Relaxed point defects in MgCd2ZnTe4 (I-4)

Each is one defect in a periodic cell, named by the atoms that it adds and removes. Nearby atoms may have rearranged, and its site needn't be the most stable one. Unless it was free, the lattice is the bulk crystal's, which may come from another functional.

One Te vacancy (Cd12Mg6Te23Zn6, charge +2), relaxed in r2SCAN+rVV10:
47
Lattice="3.1933 -9.5798 -6.3829 3.1933 9.5798 -6.3829 9.5798 -3.1933 6.3829" pbc="T T T"
Cd 6.419 -3.184 -9.548
Te 8.066 1.548 -8.073
Te 8.082 -4.878 -7.983
Te 4.705 -1.557 -8.03
Te 11.067 -1.485 -8.03
Te 4.723 4.837 -8.036
Cd 6.416 0.012 -6.454
Mg 3.19 -9.571 -6.378
Cd 6.311 -6.405 -6.397
Mg 3.214 -3.177 -6.361
Mg 9.598 -3.17 -6.433
Mg 3.224 3.201 -6.42
Mg 9.543 3.16 -6.417
Te 7.887 -1.724 -4.776
Te 4.834 1.641 -4.768
Te 7.968 4.749 -4.774
Te 4.855 8.068 -4.76
Te 7.895 -8.018 -4.72
Te 4.858 -4.684 -4.739
Te 11.176 -4.657 -4.7
Te 14.283 -1.711 -4.743
Te 11.249 1.746 -4.75
Cd 9.975 -0.387 -3.585
Zn 6.011 3.589 -3.604
Zn 6.356 -9.571 -3.212
Cd 3.184 -6.389 -3.245
Zn 6.414 -3.249 -3.183
Zn 12.797 -3.21 -3.161
Cd 3.116 0.026 -3.191
Cd 9.593 -6.408 -3.141
Cd 9.564 6.438 -3.14
Te 4.907 -1.62 -1.74
Te 11.287 4.738 -1.689
Te 11.293 -8.019 -1.616
Te 7.872 -4.762 -1.637
Te 11.296 -1.714 -1.576
Te 1.459 1.659 -1.65
Cd 3.209 -3.148 -0.071
Cd 9.603 -9.564 -0.006
Cd 9.553 -3.27 0.003
Mg 6.054 -0.358 0.347
Cd 9.974 3.543 0.399
Te 11.116 -4.904 1.653
Te 8.096 -1.521 1.666
Te 11.165 1.437 1.681
Zn 9.631 -6.414 3.217
Zn 9.55 0.035 3.234

One interstitial Te atom (Cd12Mg6Te25Zn6, charge -2), loosely relaxed in r2SCAN+rVV10:
49
Lattice="3.1933 -9.5798 -6.3829 3.1933 9.5798 -6.3829 9.5798 -3.1933 6.3829" pbc="T T T"
Cd 6.069 -3.274 -9.581
Zn 9.205 -0.319 -9.411
Te 7.86 -4.909 -8.203
Te 4.721 4.916 -8.033
Te 10.937 -1.748 -7.933
Te 4.748 -1.46 -7.86
Te 8.008 1.502 -7.876
Mg 15.843 -3.232 -6.363
Cd 6.419 -6.594 -6.327
Mg 9.758 -3.791 -6.329
Mg 3.226 -3.203 -6.329
Mg 3.224 3.349 -6.302
Cd 6.491 -0.105 -6.143
Te 9.849 -6.587 -5.746
Te 8.132 -1.984 -4.879
Te 11.37 1.704 -4.862
Te 5.012 -4.623 -4.756
Te 4.756 1.637 -4.773
Te 7.886 4.653 -4.811
Te 14.563 -1.409 -4.704
Te 4.574 7.883 -4.748
Te 7.439 -8.521 -4.571
Te 11.947 -4.131 -4.543
Cd 9.808 -0.205 -3.534
Cd 9.485 6.407 -3.257
Zn 6.514 -3.13 -3.166
Zn 6.323 3.111 -3.235
Cd 3.421 -6.207 -3.11
Cd 10.221 -5.877 -3.108
Cd 3.148 -0.016 -3.139
Zn 13.154 -2.713 -2.865
Te 7.953 1.317 -2.171
Te 7.999 -4.755 -1.684
Te 1.375 1.602 -1.665
Te 11.159 4.702 -1.691
Te 11.323 -8.033 -1.631
Te 4.947 -1.614 -1.645
Te 11.303 -1.482 -1.506
Cd 9.325 3.081 -0.209
Cd 9.578 -9.69 -0.128
Mg 6.45 -6.387 -0.038
Cd 3.213 -3.099 0.008
Cd 9.537 -3.106 0.018
Mg 6.268 0.294 -0.02
Te 10.909 1.49 1.542
Te 11.095 -4.864 1.626
Te 7.885 -1.431 1.573
Zn 9.498 -0.049 3.134
Zn 9.561 -6.348 3.189

One interstitial Te atom (Cd12Mg6Te25Zn6, charge -1, atomic moments summing to 0.6 μB), loosely relaxed in r2SCAN+rVV10:
49
Lattice="3.1933 -9.5798 -6.3829 3.1933 9.5798 -6.3829 9.5798 -3.1933 6.3829" pbc="T T T"
Cd 6.107 -3.278 -9.662
Zn 9.422 -0.243 -9.367
Te 4.755 4.91 -8.029
Te 11.002 -1.728 -7.883
Te 4.772 -1.515 -7.907
Te 8.123 1.544 -7.938
Cd 6.302 -6.403 -6.531
Cd 12.797 -0.108 -6.421
Mg 9.601 -3.725 -6.295
Mg 3.244 -3.173 -6.293
Cd 6.521 -0.06 -6.271
Mg 3.23 3.322 -6.348
Te 9.445 -6.719 -5.409
Te 7.112 -8.782 -5.173
Te 8.105 -1.859 -4.825
Te 4.832 1.663 -4.807
Te 11.382 1.711 -4.807
Te 7.93 4.714 -4.796
Te 4.994 -4.659 -4.749
Te 14.555 -1.537 -4.718
Te 4.666 7.916 -4.687
Te 11.713 -4.292 -4.541
Cd 9.777 -0.107 -3.407
Zn 6.381 3.164 -3.295
Zn 6.524 -3.169 -3.206
Cd 3.213 -0.007 -3.193
Cd 9.552 6.379 -3.177
Cd 3.371 -6.263 -3.135
Zn 13.143 -2.868 -2.96
Cd 10.098 -5.994 -2.855
Te 8.01 1.53 -2.01
Te 4.75 4.718 -1.886
Te 1.371 1.619 -1.797
Te 4.979 -1.658 -1.727
Te 7.963 -4.688 -1.586
Te 11.345 -1.557 -1.562
Te 11.206 4.694 -1.611
Te 11.388 -8.085 -1.54
Mg 6.364 0.215 -0.115
Mg 6.466 -6.367 0.033
Cd 3.238 -3.08 -0.008
Mg 0.021 -0.038 -0.017
Cd 9.254 3.198 -0.02
Cd 9.572 -3.061 0.064
Te 10.915 1.48 1.512
Te 11.099 -4.855 1.639
Te 7.856 -1.43 1.588
Zn 9.47 -0.027 3.084
Zn 9.583 -6.337 3.231

One interstitial Mg atom (Cd12Mg7Te24Zn6, charge +2), relaxed in r2SCAN+rVV10:
49
Lattice="3.1933 -9.5798 -6.3829 3.1933 9.5798 -6.3829 9.5798 -3.1933 6.3829" pbc="T T T"
Cd 6.549 -3.185 -9.58
Zn 9.574 -0.005 -9.575
Te 11.102 -1.546 -8.068
Te 8.074 1.531 -8.053
Te 8.099 -4.896 -8.017
Te 4.711 -1.528 -8.006
Te 4.697 4.876 -8.028
Mg 9.535 -3.143 -6.472
Mg 3.269 3.148 -6.468
Cd 6.376 -6.391 -6.372
Mg 9.549 3.196 -6.4
Cd 12.633 -0.086 -6.264
Cd 6.517 0.099 -6.254
Mg 3.196 -3.19 -6.246
Te 7.904 -8.11 -4.76
Te 11.227 -4.709 -4.759
Te 4.871 8.105 -4.771
Te 4.871 -4.71 -4.714
Te 7.942 -1.74 -4.73
Te 14.337 -1.683 -4.743
Te 4.817 1.693 -4.726
Te 11.217 1.738 -4.738
Te 7.919 4.689 -4.75
Cd 3.184 -6.359 -3.173
Cd 9.405 -6.39 -3.181
Mg 12.777 -6.392 -3.228
Zn 6.36 -3.182 -3.174
Zn 12.771 -3.089 -3.194
Cd 3.187 -0.019 -3.175
Cd 9.58 0.013 -3.229
Zn 6.398 3.198 -3.23
Te 7.844 1.618 -1.689
Te 11.305 4.76 -1.674
Te 11.252 -8.043 -1.62
Te 7.855 -4.7 -1.617
Te 4.885 -1.65 -1.646
Te 11.246 -1.643 -1.649
Te 1.51 1.653 -1.635
Cd 9.574 3.185 -0.205
Cd 3.217 -3.192 -0.005
Cd 9.581 -3.197 0.006
Mg 0.005 0.007 -0.009
Mg 6.378 -0.014 -0.006
Te 8.036 -1.5 1.625
Te 11.122 1.5 1.618
Te 11.097 -4.869 1.662
Cd 6.398 -3.216 3.148
Zn 9.588 -6.391 3.192
Zn 9.572 -0.108 3.198

Te in place of one Mg atom (Cd12Mg5Te25Zn6, charge +2), loosely relaxed in r2SCAN+rVV10:
48
Lattice="3.1933 -9.5798 -6.3829 3.1933 9.5798 -6.3829 9.5798 -3.1933 6.3829" pbc="T T T"
Cd 6.283 -3.267 -9.491
Te 8.091 -4.854 -8.04
Te 4.691 -1.524 -8.006
Te 11.053 -1.549 -8.03
Te 8.079 1.534 -8.01
Te 4.673 4.828 -8.014
Te 3.21 -9.557 -6.38
Mg 3.193 -3.185 -6.381
Mg 9.553 -3.192 -6.375
Cd 6.397 -0.003 -6.361
Mg 3.195 3.146 -6.382
Cd 6.453 -6.324 -6.302
Te 11.22 -4.694 -4.755
Te 7.942 -8.093 -4.746
Te 4.849 -4.663 -4.739
Te 7.918 -1.703 -4.738
Te 4.863 1.697 -4.736
Te 11.216 1.704 -4.716
Te 7.923 4.676 -4.732
Te 14.184 -1.564 -4.634
Te 4.942 7.932 -4.616
Cd 3.281 -0.086 -3.263
Zn 6.429 -9.504 -3.153
Cd 9.563 -6.372 -3.196
Zn 6.407 -3.198 -3.188
Cd 9.56 -0.019 -3.203
Zn 6.388 3.182 -3.19
Cd 3.277 -6.325 -3.137
Zn 12.71 -3.281 -3.146
Te 1.621 1.775 -1.776
Te 11.182 4.639 -1.753
Te 7.88 -4.736 -1.651
Te 11.277 -1.653 -1.67
Te 7.896 1.658 -1.664
Te 11.268 -8.015 -1.647
Te 4.923 -1.657 -1.639
Cd 9.502 -9.496 -0.084
Cd 3.261 -3.257 -0.08
Mg 6.398 -6.373 -0.002
Cd 9.587 -3.204 -0.048
Mg 6.409 0.014 -0.011
Cd 9.524 3.131 0.067
Te 11.114 -4.876 1.625
Te 8.057 -1.512 1.611
Te 11.123 1.456 1.636
Zn 9.668 -6.441 3.128
Cd 6.323 -3.112 3.104
Zn 9.474 0.052 3.141

Te in place of one Mg atom (Cd12Mg5Te25Zn6, charge +1, atomic moments summing to 0.6 μB), loosely relaxed in r2SCAN+rVV10:
48
Lattice="3.1933 -9.5798 -6.3829 3.1933 9.5798 -6.3829 9.5798 -3.1933 6.3829" pbc="T T T"
Cd 6.27 -3.321 -9.493
Zn 9.632 -0.012 -9.516
Te 8.12 -4.849 -8.031
Te 11.108 -1.578 -8.013
Te 4.684 -1.545 -8.014
Te 8.087 1.523 -8.045
Te 4.652 4.855 -8.008
Cd 6.423 -6.359 -6.388
Mg 9.579 -3.185 -6.363
Cd 6.407 -0.007 -6.393
Te 3.549 -9.19 -6.016
Te 7.891 -8.112 -4.755
Te 4.84 -4.708 -4.759
Te 11.22 -4.73 -4.761
Te 4.872 1.689 -4.763
Te 7.907 -1.711 -4.742
Te 11.209 1.697 -4.728
Te 7.93 4.664 -4.741
Te 14.104 -1.537 -4.552
Te 4.976 7.848 -4.557
Cd 3.248 -0.095 -3.319
Cd 9.536 -6.394 -3.221
Zn 6.375 -3.212 -3.206
Cd 9.55 -0.011 -3.207
Zn 6.392 3.173 -3.198
Zn 12.763 3.185 -3.203
Cd 3.224 -6.323 -3.122
Zn 12.669 -3.295 -3.131
Te 1.64 1.805 -1.905
Te 11.26 -8.03 -1.676
Te 7.868 -4.741 -1.665
Te 4.892 -1.656 -1.667
Te 7.891 1.659 -1.654
Te 11.313 4.756 -1.663
Te 11.248 -1.655 -1.65
Cd 9.52 -9.508 -0.069
Cd 3.255 -3.262 -0.074
Cd 9.599 3.223 -0.052
Mg 6.388 -6.393 -0.014
Mg 12.761 -6.403 -0.008
Cd 9.561 -3.203 -0.028
Mg 6.372 0.018 -0.029
Mg 12.77 -0.035 -0.002
Te 11.084 -4.918 1.605
Te 7.995 -1.522 1.592
Te 11.089 1.482 1.586
Zn 9.458 0.051 3.07
Cd 6.394 -3.218 3.168

Mg in place of one Te atom (Cd12Mg7Te23Zn6, charge +2), relaxed in r2SCAN+rVV10:
48
Lattice="3.1933 -9.5798 -6.3829 3.1933 9.5798 -6.3829 9.5798 -3.1933 6.3829" pbc="T T T"
Zn 9.535 0.02 -9.563
Cd 6.295 -3.194 -9.519
Te 10.982 -1.553 -7.995
Te 4.665 -1.515 -7.974
Te 8.012 1.515 -8.036
Te 4.612 4.785 -8.021
Te 8.047 -4.781 -7.884
Cd 6.307 -6.435 -6.37
Cd 12.78 -0.093 -6.444
Mg 3.216 -3.216 -6.345
Mg 15.903 -3.219 -6.277
Cd 6.492 -0.114 -6.322
Mg 9.617 -3.153 -6.168
Te 11.353 -4.946 -4.948
Te 7.924 4.719 -4.771
Te 7.898 -8.042 -4.685
Te 4.882 -4.682 -4.703
Te 14.246 -1.703 -4.697
Te 4.871 1.613 -4.704
Te 11.162 1.633 -4.681
Te 4.814 8.033 -4.69
Te 8.078 -1.518 -4.476
Zn 5.909 3.6 -3.485
Zn 12.721 -3.352 -3.296
Cd 3.176 -6.366 -3.207
Cd 9.655 -6.354 -3.207
Zn 6.488 -3.2 -3.228
Cd 3.135 0.009 -3.128
Mg 9.362 3.06 -3.064
Cd 9.408 0.263 -2.462
Te 7.922 -4.754 -1.657
Te 4.926 -1.67 -1.684
Te 11.258 -1.735 -1.688
Te 11.252 -8.036 -1.592
Te 1.419 1.59 -1.579
Te 11.195 4.648 -1.604
Cd 9.417 2.504 -0.252
Cd 3.019 -3.057 -0.184
Mg 6.425 -6.458 -0.121
Cd 9.625 -3.264 -0.003
Mg 12.749 -0.142 0.014
Mg 6.139 -0.271 0.299
Te 11.147 -4.908 1.675
Te 8.115 -1.528 1.666
Te 11.132 1.396 1.681
Zn 9.589 -6.385 3.155
Cd 6.397 -3.074 3.268
Zn 9.565 0.005 3.284

Mg in place of one Te atom (Cd12Mg7Te23Zn6, charge +4), relaxed in r2SCAN+rVV10:
48
Lattice="3.1933 -9.5798 -6.3829 3.1933 9.5798 -6.3829 9.5798 -3.1933 6.3829" pbc="T T T"
Mg 6.42 0.08 -12.551
Zn 9.512 0.021 -9.596
Cd 6.375 -3.264 -9.455
Te 7.979 1.485 -8.075
Te 4.659 -1.612 -7.992
Te 10.948 -1.505 -7.981
Te 4.702 4.763 -7.975
Te 8.059 -4.946 -7.93
Cd 6.258 -6.464 -6.378
Mg 9.541 -3.234 -6.381
Cd 6.36 -0.045 -6.438
Mg 3.181 3.162 -6.351
Mg 3.181 -3.203 -6.3
Te 7.824 -1.772 -4.774
Te 4.794 1.577 -4.753
Te 7.912 4.718 -4.751
Te 7.854 -8.048 -4.703
Te 4.833 -4.724 -4.729
Te 11.211 1.661 -4.731
Te 4.815 7.991 -4.671
Te 11.121 -4.664 -4.631
Te 14.204 -1.73 -4.635
Cd 9.937 -0.571 -3.558
Zn 5.887 3.533 -3.578
Cd 3.175 -6.392 -3.242
Zn 6.38 -3.31 -3.184
Mg 9.664 3.302 -3.235
Cd 9.526 -6.444 -3.123
Zn 12.731 -3.261 -3.063
Cd 3.085 0.01 -3.137
Te 4.932 -1.627 -1.741
Te 11.247 -8.007 -1.58
Te 7.852 -4.767 -1.617
Te 1.386 1.602 -1.607
Te 11.258 4.732 -1.587
Te 11.262 -1.744 -1.495
Mg 6.303 -6.466 -0.166
Cd 3.046 -2.967 -0.224
Cd 9.709 -9.771 -0.14
Cd 9.507 -3.303 0.052
Mg 6.037 -0.358 0.366
Cd 9.957 3.529 0.616
Te 11.083 -4.915 1.698
Te 8.084 -1.515 1.686
Te 11.143 1.378 1.755
Zn 9.716 -6.462 3.251
Cd 6.336 -2.986 3.273
Zn 9.499 0.016 3.306

Mg in place of one Te atom (Cd12Mg7Te23Zn6, charge -2), relaxed in r2SCAN+rVV10:
48
Lattice="3.1933 -9.5798 -6.3829 3.1933 9.5798 -6.3829 9.5798 -3.1933 6.3829" pbc="T T T"
Cd 6.386 3.178 -9.572
Cd 6.462 -3.134 -9.468
Te 11.125 -1.589 -8.086
Te 8.151 -4.871 -8.044
Te 4.652 -1.49 -8.031
Te 8.109 1.535 -8.01
Te 4.73 4.9 -8.031
Cd 6.431 -6.354 -6.355
Mg 9.62 -3.226 -6.365
Cd 6.409 -0.054 -6.367
Te 4.767 1.652 -4.857
Te 7.955 -1.733 -4.756
Te 14.358 -1.728 -4.775
Te 11.341 1.597 -4.83
Te 4.886 8.064 -4.763
Te 7.981 -8.077 -4.731
Te 4.841 -4.669 -4.715
Te 11.321 -4.637 -4.707
Te 7.97 4.58 -4.634
Zn 6.43 -9.568 -3.203
Cd 9.608 -6.318 -3.217
Zn 6.399 -3.156 -3.162
Zn 12.719 -3.071 -3.156
Cd 3.257 -0.103 -3.19
Zn 12.689 3.2 -3.219
Cd 9.198 0.353 -3.121
Zn 5.578 1.962 -2.294
Mg 8.196 2.739 -2.342
Te 11.171 -1.473 -1.765
Te 11.375 -8.035 -1.717
Te 7.914 -4.704 -1.618
Te 1.525 1.548 -1.587
Te 11.038 4.537 -1.627
Te 5.051 -1.576 -1.523
Mg 6.733 0.635 -0.3
Cd 9.678 -9.604 -0.114
Mg 12.725 0.034 -0.057
Mg 12.675 6.207 -0.066
Mg 6.466 -6.393 0.043
Mg 12.765 -6.364 0.007
Cd 3.325 -3.222 0.032
Cd 9.637 -3.072 -0.039
Cd 8.947 2.445 0.324
Te 8.055 -1.314 1.517
Te 11.076 -4.868 1.635
Te 11.253 1.521 1.74
Cd 6.524 -3.157 3.034
Zn 9.719 -0.069 3.177

Mg in place of one Te atom (Cd12Mg7Te23Zn6, charge -4), loosely relaxed in r2SCAN+rVV10:
48
Lattice="3.1933 -9.5798 -6.3829 3.1933 9.5798 -6.3829 9.5798 -3.1933 6.3829" pbc="T T T"
Cd 6.37 3.204 -9.569
Cd 6.4 -3.334 -9.503
Zn 9.532 0.015 -9.514
Te 8.229 -4.891 -8.088
Te 11.053 -1.572 -7.996
Te 4.703 -1.538 -8.043
Te 8.056 1.584 -7.961
Te 4.63 4.84 -8.05
Cd 6.532 -6.34 -6.428
Mg 9.532 -3.254 -6.307
Cd 6.291 0.013 -6.305
Te 4.847 -4.704 -4.765
Te 11.392 -4.721 -4.848
Te 14.32 -1.688 -4.775
Te 7.961 -1.622 -4.753
Te 7.984 4.744 -4.761
Te 7.891 -8.134 -4.688
Te 4.933 1.846 -4.716
Te 11.205 1.752 -4.746
Te 4.813 8.067 -4.707
Cd 9.662 -6.335 -3.346
Zn 6.394 -3.106 -3.276
Cd 3.323 0.086 -3.273
Zn 12.704 -3.189 -3.171
Mg 9.087 2.757 -2.867
Cd 8.516 0.011 -2.17
Zn 6.563 2.046 -2.103
Te 11.273 -1.52 -1.8
Te 11.296 -8.042 -1.678
Te 7.965 -4.658 -1.749
Te 4.858 -1.667 -1.636
Te 1.555 1.647 -1.628
Te 11.237 4.598 -1.552
Mg 6.473 -6.244 -0.059
Cd 9.638 -3.016 -0.097
Mg 6.511 0.17 -0.133
Cd 8.513 2.237 -0.115
Cd 9.549 -9.545 -0.021
Mg 12.776 -6.367 -0.024
Cd 3.16 -3.194 -0.039
Mg 12.698 -0.053 0.045
Te 11.154 -4.795 1.588
Te 11.071 1.597 1.587
Te 8.03 -1.489 1.686
Zn 9.586 -6.284 3.122
Zn 9.696 0.008 3.138
Cd 6.489 -3.214 3.237
Mg 9.579 -3.225 6.336

Mg in place of one Te atom (Cd12Mg7Te23Zn6, charge +3, atomic moments summing to 0.3 μB), relaxed in r2SCAN+rVV10:
48
Lattice="3.1933 -9.5798 -6.3829 3.1933 9.5798 -6.3829 9.5798 -3.1933 6.3829" pbc="T T T"
Mg 6.379 0.005 -12.627
Zn 9.533 0.019 -9.576
Cd 6.351 -3.23 -9.507
Te 4.661 -1.577 -8.004
Te 10.992 -1.524 -8
Te 8.024 1.517 -8.049
Te 4.683 4.785 -7.989
Te 8.044 -4.885 -7.927
Cd 6.274 -6.446 -6.374
Cd 12.826 -0.122 -6.447
Cd 6.382 -0.032 -6.431
Mg 3.18 3.15 -6.354
Mg 3.194 -3.206 -6.33
Mg 9.559 -3.191 -6.345
Te 7.872 -8.046 -4.706
Te 4.841 -4.708 -4.718
Te 11.176 -4.719 -4.71
Te 7.863 -1.706 -4.72
Te 14.246 -1.72 -4.677
Te 4.812 1.594 -4.73
Te 11.228 1.713 -4.726
Te 7.952 4.671 -4.707
Te 4.834 8.015 -4.683
Zn 5.946 3.507 -3.498
Cd 9.77 -0.286 -3.331
Cd 3.178 -6.391 -3.22
Zn 6.394 -3.273 -3.178
Zn 12.751 -3.261 -3.156
Cd 9.562 -6.424 -3.145
Cd 3.105 0.001 -3.127
Mg 9.349 2.922 -2.89
Te 4.907 -1.658 -1.695
Te 11.257 4.726 -1.66
Te 11.244 -8.027 -1.581
Te 7.881 -4.752 -1.629
Te 11.282 -1.737 -1.563
Te 1.401 1.606 -1.604
Mg 6.357 -6.431 -0.108
Cd 3.108 -3.091 -0.111
Cd 9.548 -3.269 0.03
Mg 6.106 -0.286 0.301
Cd 9.734 3.275 0.264
Te 11.114 -4.902 1.672
Te 8.089 -1.505 1.667
Te 11.12 1.407 1.712
Zn 9.686 -6.414 3.223
Cd 6.362 -3.047 3.239
Zn 9.519 0.015 3.289

Mg in place of one Te atom (Cd12Mg7Te23Zn6, charge -1, atomic moments summing to 0.4 μB), relaxed in r2SCAN+rVV10:
48
Lattice="3.1933 -9.5798 -6.3829 3.1933 9.5798 -6.3829 9.5798 -3.1933 6.3829" pbc="T T T"
Cd 6.399 -3.202 -9.632
Zn 9.626 -0.005 -9.51
Cd 6.397 3.178 -9.541
Te 4.682 -1.515 -8.091
Te 8.167 -4.793 -8.041
Te 11.148 -1.569 -8.019
Te 8.126 1.548 -7.99
Te 4.737 4.879 -8.005
Mg 3.218 -3.164 -6.413
Cd 6.43 -0.096 -6.406
Mg 3.233 3.138 -6.398
Mg 9.625 -3.17 -6.293
Cd 6.503 6.311 -6.321
Cd 6.459 -6.218 -6.231
Te 11.37 -4.778 -4.871
Te 14.398 -1.72 -4.773
Te 4.975 1.689 -4.758
Te 7.975 -8.074 -4.674
Te 4.833 -4.61 -4.664
Te 8.029 -1.608 -4.653
Te 11.299 1.653 -4.714
Te 8.046 4.614 -4.65
Te 4.935 8.071 -4.742
Zn 12.708 -3.153 -3.267
Cd 3.374 -0.188 -3.286
Cd 9.727 -6.355 -3.228
Zn 6.503 -3.166 -3.176
Cd 9.24 0.527 -2.922
Mg 7.067 2.681 -2.773
Te 11.211 -1.49 -1.787
Te 11.389 -8.088 -1.667
Te 8.001 -4.74 -1.655
Zn 4.856 1.749 -1.655
Te 1.708 1.616 -1.644
Te 11.192 4.635 -1.58
Te 5.067 -1.677 -1.517
Cd 9.121 2.62 -0.424
Mg 6.647 0.403 -0.178
Cd 9.651 -3.069 -0.061
Mg 0.056 -0.074 -0.051
Cd 9.649 -9.58 -0.007
Mg 6.513 -6.379 0.017
Te 11.13 1.542 1.514
Te 11.112 -4.866 1.611
Te 8.092 -1.357 1.571
Cd 6.522 -3.159 3.144
Zn 9.771 -0.003 3.146
Zn 9.564 -6.346 3.21

Mg in place of one Te atom (Cd12Mg7Te23Zn6, charge -3, atomic moments summing to 0.4 μB), relaxed in r2SCAN+rVV10:
48
Lattice="3.1933 -9.5798 -6.3829 3.1933 9.5798 -6.3829 9.5798 -3.1933 6.3829" pbc="T T T"
Cd 6.427 -3.341 -9.483
Zn 9.537 -0.003 -9.5
Cd 6.353 3.188 -9.545
Te 4.689 -1.531 -8.061
Te 11.07 -1.579 -8.001
Te 8.045 1.552 -7.955
Te 4.621 4.839 -8.02
Cd 6.497 -6.358 -6.403
Mg 3.21 -3.179 -6.412
Cd 6.353 6.375 -6.407
Mg 9.564 -3.284 -6.327
Cd 6.273 -0.004 -6.307
Te 11.372 -4.716 -4.803
Te 7.918 -1.702 -4.781
Te 7.887 -8.138 -4.676
Te 4.824 -4.727 -4.749
Te 14.293 -1.696 -4.743
Te 11.218 1.723 -4.731
Te 4.932 1.816 -4.687
Te 7.989 4.713 -4.731
Te 4.821 8.049 -4.698
Cd 9.642 -6.349 -3.317
Zn 6.379 -3.169 -3.252
Cd 3.325 0.056 -3.228
Zn 12.652 -3.15 -3.141
Mg 9.21 2.921 -2.821
Cd 8.587 0.192 -2.559
Zn 6.529 1.988 -2.092
Te 11.177 -1.484 -1.761
Te 11.294 -8.045 -1.67
Te 7.947 -4.695 -1.718
Te 5.052 4.617 -1.689
Te 4.894 -1.691 -1.607
Te 1.534 1.625 -1.617
Te 11.244 4.7 -1.648
Mg 6.474 0.214 -0.154
Cd 9.641 -3.092 -0.072
Cd 8.565 2.319 -0.11
Cd 9.57 -9.558 -0.024
Mg 6.461 -6.298 -0.044
Mg 12.758 6.357 0.005
Mg 12.691 -0.058 0.076
Te 11.179 -4.812 1.6
Te 8.073 -1.397 1.59
Te 11.076 1.611 1.601
Zn 9.605 -6.302 3.115
Cd 6.483 -3.11 3.115
Zn 9.705 0.027 3.161

Cd in place of one Te atom (Cd13Mg6Te23Zn6, charge -2), relaxed in r2SCAN+rVV10:
48
Lattice="3.1933 -9.5798 -6.3829 3.1933 9.5798 -6.3829 9.5798 -3.1933 6.3829" pbc="T T T"
Cd 6.353 -3.131 -9.589
Zn 9.529 -0.022 -9.564
Cd 6.345 3.197 -9.595
Te 11.069 -1.608 -8.086
Te 4.74 4.955 -8.058
Te 7.941 -4.791 -8.013
Te 4.663 -1.542 -8.016
Te 8.04 1.536 -8.027
Mg 9.592 -3.269 -6.39
Mg 9.55 3.193 -6.355
Cd 6.32 -6.352 -6.331
Cd 6.395 -0.05 -6.346
Te 4.687 1.704 -4.961
Te 11.393 1.705 -4.925
Te 11.316 -4.782 -4.833
Te 8.03 -1.689 -4.783
Te 14.327 -1.735 -4.796
Te 7.804 4.655 -4.773
Te 4.852 8.064 -4.802
Te 4.833 -4.606 -4.661
Te 7.864 -8.021 -4.647
Zn 12.77 -3.263 -3.263
Cd 9.597 -6.286 -3.189
Zn 6.471 -3.059 -3.186
Cd 3.249 0.063 -3.195
Zn 6.071 3.108 -3.187
Zn 12.689 3.248 -3.198
Cd 9.59 6.189 -3.181
Cd 9.719 0.196 -3.112
Cd 7.779 1.67 -2.168
Te 11.294 -1.739 -1.759
Te 11.362 -8.036 -1.724
Te 7.861 -4.689 -1.607
Te 5.127 -1.368 -1.606
Te 1.471 1.542 -1.537
Te 11.001 4.392 -1.524
Cd 9.648 -9.631 -0.154
Mg 12.692 0.045 -0.202
Cd 3.395 -3.064 -0.091
Mg 12.609 6.169 -0.094
Mg 12.736 -6.372 0.029
Cd 9.597 -3.122 0.006
Mg 6.634 0.391 0.146
Cd 8.884 2.192 0.29
Te 11.114 -4.832 1.687
Te 8.006 -1.546 1.723
Te 11.219 1.404 1.696
Zn 9.683 -0.113 3.203

Cd in place of one Te atom (Cd13Mg6Te23Zn6, charge -4), loosely relaxed in r2SCAN+rVV10:
48
Lattice="3.1933 -9.5798 -6.3829 3.1933 9.5798 -6.3829 9.5798 -3.1933 6.3829" pbc="T T T"
Cd 6.388 -3.409 -9.615
Zn 9.511 -0.035 -9.57
Cd 6.277 3.197 -9.574
Te 4.75 -1.621 -8.058
Te 11.039 -1.603 -8.054
Te 4.496 4.806 -8.067
Te 8.153 -4.879 -8.022
Te 7.988 1.528 -8.029
Cd 6.451 -6.327 -6.341
Mg 9.561 -3.231 -6.291
Cd 6.273 -0.017 -6.312
Te 11.376 -4.774 -4.861
Te 11.224 1.738 -4.861
Te 7.886 4.805 -4.878
Te 14.289 -1.716 -4.805
Te 4.864 1.855 -4.777
Te 4.775 8.043 -4.76
Te 7.892 -8.114 -4.676
Te 4.814 -4.674 -4.687
Te 7.969 -1.614 -4.731
Cd 9.642 -6.303 -3.286
Zn 12.784 -3.302 -3.214
Zn 6.386 -3.055 -3.226
Cd 3.312 0.123 -3.243
Cd 9.628 6.267 -3.188
Zn 7.064 3.174 -2.835
Cd 7.462 0.588 -2.561
Cd 10.196 1.004 -2.091
Te 11.296 -8.046 -1.679
Te 7.861 -4.706 -1.7
Te 11.283 -1.794 -1.739
Te 4.918 -1.539 -1.576
Te 1.544 1.657 -1.584
Te 11.148 4.574 -1.546
Cd 8.328 2.454 -0.468
Cd 3.099 -3.166 -0.181
Cd 9.526 -9.566 -0.066
Mg 6.338 -6.345 -0.056
Mg 12.711 6.313 -0.106
Mg 12.776 -6.382 -0.017
Cd 9.597 -3.197 -0.021
Mg 12.564 -0.098 0.033
Mg 6.67 0.227 0.087
Te 10.975 1.586 1.553
Te 11.179 -4.846 1.669
Te 8.082 -1.561 1.73
Zn 9.476 -6.28 3.117
Zn 9.701 0.007 3.179
